Relaxed point defects in Ba4CaBiGe2 (I4/mcm)

Each is one defect in a periodic cell, named by the atoms that it adds and removes. Nearby atoms may have rearranged, and its site needn't be the most stable one. Unless it was free, the lattice is the bulk crystal's, which may come from another functional.

One Ca vacancy (Ba24Bi6Ca5Ge12, net moment 3.9 μB), relaxed in r2SCAN:
47
Lattice="4.2658 4.2658 8.4469 -8.5316 8.5316 0 12.7973 -29.8605 8.4469" pbc="T T T"
Ca -4.266 4.266 0
Ba 1.391 -2.634 2.137
Ba -1.404 2.62 2.138
Ba -2.665 -1.419 2.158
Ba 2.725 -6.985 2.337
Bi -4.25 4.266 4.047
Bi 4.278 -12.741 4.297
Bi 0.035 0.08 4.484
Ba 5.835 -15.584 6.096
Ba -1.497 -2.765 6.118
Ba 2.787 -1.606 6.089
Ba -2.803 1.567 6.141
Ba -1.58 5.781 6.136
Ba 2.708 -9.987 6.153
Ba 1.507 -5.765 6.154
Ba 1.65 2.878 6.293
Ca 0.052 -0.032 8.215
Ca 4.261 -12.803 8.259
Ge 7.768 -22.404 8.449
Ge 9.565 -20.4 8.437
Ge 3.368 -16.044 8.438
Ge 7.573 -13.768 8.438
Ge 5.242 -9.505 8.423
Ge 3.162 0.764 8.426
Ge 0.764 5.341 8.445
Ge 5.369 -17.827 8.467
Ge 3.29 -7.559 8.471
Ge 0.959 -3.296 8.456
Ge 5.164 -1.019 8.456
Ge -1.034 3.336 8.457
Ca 4.271 -4.26 8.635
Ca 8.48 -17.031 8.678
Ba 6.882 -19.941 10.601
Ba 7.025 -11.298 10.74
Ba 5.824 -7.077 10.741
Ba 10.111 -22.844 10.758
Ba 11.335 -18.63 10.753
Ba 5.745 -15.457 10.805
Ba 10.028 -14.299 10.776
Ba 2.697 -1.479 10.797
Bi 8.497 -17.143 12.41
Bi 4.254 -4.323 12.597
Bi 12.781 -21.329 12.847
Ba 5.806 -10.078 14.556
Ba 11.197 -15.644 14.736
Ba 9.935 -19.683 14.755
Ba 7.141 -14.429 14.757
